Relaxed structures from a DFT study of an adlayer of atomic H on Rh(111)

They can include metastable forms and reference structures, such as a clean host or a free molecule. Learned potentials proposed many of the starting structures, and made any amorphous part.

A slab (H20Rh64), relaxed in rev-vdW-DF2 with the first 32 atoms held:
84
Lattice="10.7803 0 0 -5.3901 9.336 0 0 0 22.5" pbc="T T F"
Rh 0 1.556 6
Rh 2.695 1.556 6
Rh 5.39 1.556 6
Rh 8.085 1.556 6
Rh -1.347 3.89 6
Rh 1.347 3.89 6
Rh 4.043 3.89 6
Rh 6.738 3.89 6
Rh -2.695 6.224 6
Rh 0 6.224 6
Rh 2.695 6.224 6
Rh 5.39 6.224 6
Rh -4.043 8.558 6
Rh -1.348 8.558 6
Rh 1.348 8.558 6
Rh 4.043 8.558 6
Rh 1.347 0.778 8.2
Rh 4.043 0.778 8.2
Rh 6.738 0.778 8.2
Rh 9.433 0.778 8.2
Rh 0 3.112 8.2
Rh 2.695 3.112 8.2
Rh 5.39 3.112 8.2
Rh 8.085 3.112 8.2
Rh -1.347 5.446 8.2
Rh 1.347 5.446 8.2
Rh 4.043 5.446 8.2
Rh 6.738 5.446 8.2
Rh -2.695 7.78 8.2
Rh 0 7.78 8.2
Rh 2.695 7.78 8.2
Rh 5.39 7.78 8.2
Rh -0.004 0.037 10.369
Rh 2.7 0.034 10.368
Rh 5.388 0.009 10.382
Rh 8.074 0.035 10.367
Rh -1.348 2.335 10.383
Rh 1.347 2.337 10.379
Rh 4.042 2.334 10.383
Rh 6.734 2.329 10.381
Rh -2.67 4.644 10.366
Rh 5.365 4.645 10.369
Rh 0.002 4.665 10.38
Rh 2.692 4.66 10.38
Rh -4.043 7.005 10.357
Rh -1.316 6.992 10.368
Rh 1.323 6.992 10.37
Rh 4.035 6.98 10.362
H 2.734 7.814 11.544
H 6.779 5.423 11.563
H -2.648 7.766 11.556
H 5.403 7.806 11.591
Rh -0.012 1.574 12.627
Rh 2.683 1.573 12.622
Rh 5.378 1.563 12.618
Rh 8.075 1.574 12.626
Rh -1.345 3.889 12.628
Rh 1.336 3.895 12.614
Rh 4.021 3.892 12.627
Rh -0.009 6.215 12.635
Rh 6.725 3.885 12.678
Rh -2.688 6.218 12.746
Rh 2.673 6.212 12.68
Rh 5.372 6.213 12.746
Rh -4.054 8.583 12.74
Rh -1.351 8.569 12.683
Rh 1.325 8.567 12.671
Rh 4.031 8.573 12.739
H 1.352 0.829 13.636
H 4.045 0.801 13.615
H 6.735 0.796 13.611
H 9.432 0.823 13.636
H 0.007 3.117 13.608
H 2.687 3.113 13.603
H 5.374 3.096 13.616
H 8.101 3.106 13.62
H -1.31 5.416 13.647
H 1.334 5.423 13.627
H 0.004 7.766 13.635
H 4.016 5.411 13.657
H 6.75 5.411 13.729
H -2.664 7.787 13.726
H 2.675 7.771 13.701
H 5.395 7.784 13.745

A slab (H20Rh64), relaxed in rev-vdW-DF2 with the first 32 atoms held:
84
Lattice="10.7803 0 0 -5.3901 9.336 0 0 0 22.5" pbc="T T F"
Rh 0 1.556 6
Rh 2.695 1.556 6
Rh 5.39 1.556 6
Rh 8.085 1.556 6
Rh -1.347 3.89 6
Rh 1.347 3.89 6
Rh 4.043 3.89 6
Rh 6.738 3.89 6
Rh -2.695 6.224 6
Rh 0 6.224 6
Rh 2.695 6.224 6
Rh 5.39 6.224 6
Rh -4.043 8.558 6
Rh -1.348 8.558 6
Rh 1.348 8.558 6
Rh 4.043 8.558 6
Rh 1.347 0.778 8.2
Rh 4.043 0.778 8.2
Rh 6.738 0.778 8.2
Rh 9.433 0.778 8.2
Rh 0 3.112 8.2
Rh 2.695 3.112 8.2
Rh 5.39 3.112 8.2
Rh 8.085 3.112 8.2
Rh -1.347 5.446 8.2
Rh 1.347 5.446 8.2
Rh 4.043 5.446 8.2
Rh 6.738 5.446 8.2
Rh -2.695 7.78 8.2
Rh 0 7.78 8.2
Rh 2.695 7.78 8.2
Rh 5.39 7.78 8.2
Rh 0.005 0.013 10.389
Rh 2.688 0.035 10.405
Rh 5.384 0.012 10.37
Rh 8.082 0.032 10.357
Rh -1.344 2.334 10.366
Rh 1.348 2.33 10.389
Rh 4.037 2.334 10.387
Rh 6.734 2.337 10.368
Rh -0.001 4.662 10.37
Rh 2.694 4.656 10.37
Rh 5.39 4.663 10.366
Rh 8.085 4.661 10.368
Rh -1.326 6.988 10.359
Rh 1.321 6.99 10.361
Rh 4.07 6.99 10.36
Rh 6.711 6.998 10.379
H -2.735 7.803 11.448
H 2.716 7.763 11.506
Rh -0.026 1.572 12.598
Rh 5.393 1.56 12.6
Rh 8.078 1.575 12.606
Rh -1.355 3.895 12.602
Rh 1.332 3.906 12.598
Rh 4.042 3.906 12.589
Rh 6.729 3.897 12.602
Rh -2.696 6.213 12.649
Rh -0.008 6.215 12.62
Rh 5.381 6.21 12.606
Rh -1.328 8.555 12.645
Rh 2.685 6.217 12.665
Rh 1.332 8.569 12.656
Rh 4.033 8.572 12.655
Rh 2.696 1.581 12.814
Rh -4.067 8.556 12.894
H 4.121 0.742 13.619
H 6.751 0.793 13.6
H 9.427 0.794 13.603
H 0.003 3.122 13.585
H 5.393 3.112 13.579
H 8.086 3.117 13.586
H 2.7 3.199 13.601
H -1.339 5.427 13.608
H 1.341 5.439 13.614
H 4.047 5.436 13.604
H 6.74 5.431 13.603
H 5.314 7.709 13.645
H 0.018 7.759 13.621
H 1.269 0.848 13.653
H -2.609 7.735 13.684
H 2.691 7.773 13.667
H 2.723 1.594 14.369
H -4.08 8.55 14.448

A slab (H24Rh64), relaxed in rev-vdW-DF2 with the first 32 atoms held:
88
Lattice="10.7803 0 0 -5.3901 9.336 0 0 0 22.5" pbc="T T F"
Rh 0 1.556 6
Rh 2.695 1.556 6
Rh 5.39 1.556 6
Rh 8.085 1.556 6
Rh -1.347 3.89 6
Rh 1.347 3.89 6
Rh 4.043 3.89 6
Rh 6.738 3.89 6
Rh -2.695 6.224 6
Rh 0 6.224 6
Rh 2.695 6.224 6
Rh 5.39 6.224 6
Rh -4.043 8.558 6
Rh -1.348 8.558 6
Rh 1.348 8.558 6
Rh 4.043 8.558 6
Rh 1.347 0.778 8.2
Rh 4.043 0.778 8.2
Rh 6.738 0.778 8.2
Rh 9.433 0.778 8.2
Rh 0 3.112 8.2
Rh 2.695 3.112 8.2
Rh 5.39 3.112 8.2
Rh 8.085 3.112 8.2
Rh -1.347 5.446 8.2
Rh 1.347 5.446 8.2
Rh 4.043 5.446 8.2
Rh 6.738 5.446 8.2
Rh -2.695 7.78 8.2
Rh 0 7.78 8.2
Rh 2.695 7.78 8.2
Rh 5.39 7.78 8.2
Rh 2.694 0.001 10.352
Rh 8.104 0.005 10.362
Rh -1.325 2.323 10.365
Rh 6.724 2.344 10.361
Rh 1.343 2.357 10.37
Rh 4.042 2.356 10.365
Rh 0.025 4.657 10.372
Rh 2.677 4.652 10.368
Rh 5.405 4.657 10.371
Rh 8.069 4.673 10.359
Rh -1.328 7.002 10.363
Rh 1.332 6.989 10.366
Rh 4.06 7.01 10.36
Rh 6.72 6.992 10.366
Rh 0.005 9.322 10.361
Rh 5.374 9.333 10.369
H 1.368 0.762 11.719
H 4.065 0.765 11.748
H 8.114 3.092 11.723
H -1.339 5.431 11.719
H 4.05 5.441 11.689
H -2.675 7.772 11.744
H 2.693 7.773 11.722
H 6.753 0.765 11.752
Rh -0.006 1.56 12.717
Rh 1.353 3.885 12.658
Rh 4.047 3.874 12.712
Rh 6.721 3.898 12.715
Rh 0.027 6.221 12.723
Rh 5.415 6.222 12.714
Rh 4.071 8.565 12.714
Rh 8.112 1.548 12.771
Rh 2.699 1.589 12.756
Rh 5.388 1.575 12.778
Rh -1.32 3.876 12.76
Rh -2.713 6.214 12.772
Rh 2.678 6.205 12.755
Rh -4.068 8.535 12.767
Rh -1.321 8.54 12.78
Rh 1.34 8.534 12.782
H -0.016 0.032 13.726
H 2.683 0.007 13.707
H -1.319 2.326 13.748
H 1.312 2.373 13.688
H 6.749 2.367 13.72
H 2.679 4.622 13.685
H 8.067 4.64 13.713
H 0.048 4.673 13.691
H 5.368 4.676 13.695
H -1.333 6.963 13.726
H 4.057 7.003 13.68
H 2.712 9.307 13.721
H 5.396 0.022 13.758
H 4.037 2.367 13.751
H 1.334 6.982 13.757
H 6.713 6.988 13.757

A slab (H24Rh64), relaxed in rev-vdW-DF2 with the first 32 atoms held:
88
Lattice="10.7803 0 0 -5.3901 9.336 0 0 0 22.5" pbc="T T F"
Rh 0 1.556 6
Rh 2.695 1.556 6
Rh 5.39 1.556 6
Rh 8.085 1.556 6
Rh -1.347 3.89 6
Rh 1.347 3.89 6
Rh 4.043 3.89 6
Rh 6.738 3.89 6
Rh -2.695 6.224 6
Rh 0 6.224 6
Rh 2.695 6.224 6
Rh 5.39 6.224 6
Rh -4.043 8.558 6
Rh -1.348 8.558 6
Rh 1.348 8.558 6
Rh 4.043 8.558 6
Rh 1.347 0.778 8.2
Rh 4.043 0.778 8.2
Rh 6.738 0.778 8.2
Rh 9.433 0.778 8.2
Rh 0 3.112 8.2
Rh 2.695 3.112 8.2
Rh 5.39 3.112 8.2
Rh 8.085 3.112 8.2
Rh -1.347 5.446 8.2
Rh 1.347 5.446 8.2
Rh 4.043 5.446 8.2
Rh 6.738 5.446 8.2
Rh -2.695 7.78 8.2
Rh 0 7.78 8.2
Rh 2.695 7.78 8.2
Rh 5.39 7.78 8.2
Rh 0 0.029 10.367
Rh 2.695 0.028 10.367
Rh 5.39 0.028 10.367
Rh 8.085 0.029 10.367
Rh 1.349 2.324 10.379
Rh 4.044 2.324 10.379
Rh 6.739 2.324 10.379
Rh 9.434 2.324 10.379
Rh 0.002 4.639 10.36
Rh 2.697 4.639 10.36
Rh 5.392 4.639 10.36
Rh 8.087 4.639 10.36
Rh -4.042 7.012 10.355
Rh -1.347 7.012 10.355
Rh 1.348 7.012 10.355
Rh 4.043 7.012 10.355
H -1.329 5.459 11.773
H 1.367 5.458 11.773
H 4.061 5.459 11.773
H 6.756 5.459 11.773
H -2.679 7.766 11.784
H 0.016 7.766 11.783
H 2.711 7.766 11.784
H 5.406 7.766 11.784
Rh 0.005 1.567 12.649
Rh 2.7 1.567 12.649
Rh 5.395 1.567 12.649
Rh 8.09 1.567 12.649
Rh -1.343 3.847 12.708
Rh 1.352 3.847 12.708
Rh 4.047 3.847 12.709
Rh 6.742 3.847 12.708
Rh -4.036 8.597 12.773
Rh -1.341 8.597 12.773
Rh 1.354 8.597 12.773
Rh 4.049 8.597 12.773
Rh -2.689 6.207 12.851
Rh 0.007 6.207 12.851
Rh 2.702 6.207 12.851
Rh 5.397 6.207 12.851
H 0 0.084 13.718
H 2.695 0.084 13.718
H 5.39 0.084 13.718
H 8.085 0.084 13.718
H 1.345 2.288 13.661
H 4.04 2.288 13.661
H 6.735 2.288 13.661
H 9.43 2.288 13.661
H -0.005 4.589 13.723
H 2.69 4.59 13.723
H 5.385 4.589 13.723
H 8.08 4.589 13.723
H -4.044 7.053 13.788
H -1.349 7.053 13.788
H 1.346 7.053 13.788
H 4.041 7.053 13.788

A slab (H24Rh64), relaxed in rev-vdW-DF2 with the first 32 atoms held:
88
Lattice="10.7803 0 0 -5.3901 9.336 0 0 0 22.5" pbc="T T F"
Rh 0 1.556 6
Rh 2.695 1.556 6
Rh 5.39 1.556 6
Rh 8.085 1.556 6
Rh -1.347 3.89 6
Rh 1.347 3.89 6
Rh 4.043 3.89 6
Rh 6.738 3.89 6
Rh -2.695 6.224 6
Rh 0 6.224 6
Rh 2.695 6.224 6
Rh 5.39 6.224 6
Rh -4.043 8.558 6
Rh -1.348 8.558 6
Rh 1.348 8.558 6
Rh 4.043 8.558 6
Rh 1.347 0.778 8.2
Rh 4.043 0.778 8.2
Rh 6.738 0.778 8.2
Rh 9.433 0.778 8.2
Rh 0 3.112 8.2
Rh 2.695 3.112 8.2
Rh 5.39 3.112 8.2
Rh 8.085 3.112 8.2
Rh -1.347 5.446 8.2
Rh 1.347 5.446 8.2
Rh 4.043 5.446 8.2
Rh 6.738 5.446 8.2
Rh -2.695 7.78 8.2
Rh 0 7.78 8.2
Rh 2.695 7.78 8.2
Rh 5.39 7.78 8.2
Rh 2.713 0.003 10.359
Rh 8.103 0.003 10.359
Rh -1.326 2.323 10.366
Rh 1.33 2.342 10.363
Rh 4.064 2.323 10.366
Rh 6.72 2.342 10.363
Rh 0.018 4.66 10.37
Rh 2.679 4.673 10.359
Rh 5.409 4.66 10.37
Rh 8.069 4.673 10.359
Rh -1.328 7.009 10.363
Rh 1.33 6.992 10.366
Rh 4.062 7.009 10.363
Rh 6.72 6.992 10.366
Rh -0.014 9.33 10.37
Rh 5.376 9.33 10.37
H 1.375 0.759 11.722
H 6.765 0.76 11.722
H 2.728 3.097 11.72
H 8.118 3.097 11.72
H -1.338 5.426 11.719
H 4.052 5.426 11.719
H -2.692 7.769 11.727
H 2.698 7.768 11.727
Rh -0.013 1.553 12.719
Rh 5.377 1.552 12.719
Rh 1.333 3.894 12.714
Rh 6.723 3.894 12.714
Rh 0.026 6.221 12.718
Rh 5.416 6.221 12.718
Rh -1.319 8.565 12.715
Rh 4.071 8.565 12.715
Rh 2.722 1.546 12.764
Rh 8.112 1.546 12.764
Rh -1.321 3.874 12.77
Rh 4.069 3.874 12.769
Rh -2.711 6.214 12.764
Rh 2.679 6.214 12.764
Rh -4.06 8.54 12.768
Rh 1.33 8.54 12.768
H -0.012 0.026 13.728
H 5.378 0.026 13.728
H 1.326 2.341 13.687
H 6.716 2.341 13.687
H 2.678 4.639 13.713
H 8.068 4.639 13.713
H 0.014 4.692 13.725
H 5.404 4.692 13.725
H -1.331 7.008 13.686
H 4.059 7.008 13.687
H -2.685 9.305 13.711
H 2.705 9.305 13.711
H -1.327 2.325 13.752
H 4.063 2.325 13.752
H 1.328 6.993 13.752
H 6.719 6.993 13.752

A slab (H24Rh64), relaxed in rev-vdW-DF2 with the first 32 atoms held:
88
Lattice="10.7803 0 0 -5.3901 9.336 0 0 0 22.5" pbc="T T F"
Rh 0 1.556 6
Rh 2.695 1.556 6
Rh 5.39 1.556 6
Rh 8.085 1.556 6
Rh -1.347 3.89 6
Rh 1.347 3.89 6
Rh 4.043 3.89 6
Rh 6.738 3.89 6
Rh -2.695 6.224 6
Rh 0 6.224 6
Rh 2.695 6.224 6
Rh 5.39 6.224 6
Rh -4.043 8.558 6
Rh -1.348 8.558 6
Rh 1.348 8.558 6
Rh 4.043 8.558 6
Rh 1.347 0.778 8.2
Rh 4.043 0.778 8.2
Rh 6.738 0.778 8.2
Rh 9.433 0.778 8.2
Rh 0 3.112 8.2
Rh 2.695 3.112 8.2
Rh 5.39 3.112 8.2
Rh 8.085 3.112 8.2
Rh -1.347 5.446 8.2
Rh 1.347 5.446 8.2
Rh 4.043 5.446 8.2
Rh 6.738 5.446 8.2
Rh -2.695 7.78 8.2
Rh 0 7.78 8.2
Rh 2.695 7.78 8.2
Rh 5.39 7.78 8.2
Rh -0.003 0.04 10.378
Rh 2.692 0.04 10.378
Rh 5.387 0.04 10.378
Rh 8.082 0.04 10.378
Rh 1.347 2.327 10.391
Rh 4.042 2.327 10.391
Rh 6.737 2.327 10.391
Rh 9.432 2.327 10.391
Rh 0.004 4.634 10.371
Rh 2.699 4.634 10.37
Rh 5.394 4.634 10.371
Rh 8.089 4.634 10.371
Rh -4.043 7.01 10.372
Rh -1.347 7.01 10.372
Rh 1.348 7.01 10.372
Rh 4.043 7.01 10.372
H -1.272 5.474 11.619
H 1.423 5.474 11.619
H 4.118 5.474 11.619
H 6.813 5.474 11.619
H -2.662 7.857 11.596
H 0.033 7.857 11.596
H 2.728 7.857 11.596
H 5.423 7.857 11.596
Rh -0.007 1.569 12.641
Rh 2.688 1.569 12.641
Rh 5.383 1.569 12.641
Rh 8.079 1.57 12.641
Rh -1.351 3.87 12.708
Rh 1.344 3.87 12.708
Rh 4.039 3.87 12.708
Rh 6.734 3.87 12.708
Rh -2.7 6.208 12.835
Rh -0.005 6.208 12.836
Rh 2.69 6.208 12.836
Rh 5.385 6.208 12.835
Rh -4.05 8.572 12.773
Rh -1.355 8.572 12.773
Rh 1.34 8.572 12.774
Rh 4.035 8.572 12.774
H 1.353 0.828 13.652
H 4.048 0.828 13.652
H 6.743 0.828 13.652
H 9.438 0.828 13.652
H 0.008 3.079 13.665
H 2.703 3.079 13.665
H 5.398 3.079 13.665
H 8.094 3.079 13.665
H -1.327 5.381 13.797
H 1.368 5.381 13.797
H 4.064 5.381 13.797
H 6.758 5.38 13.797
H -2.679 7.811 13.792
H 0.016 7.811 13.792
H 2.711 7.812 13.793
H 5.406 7.811 13.792
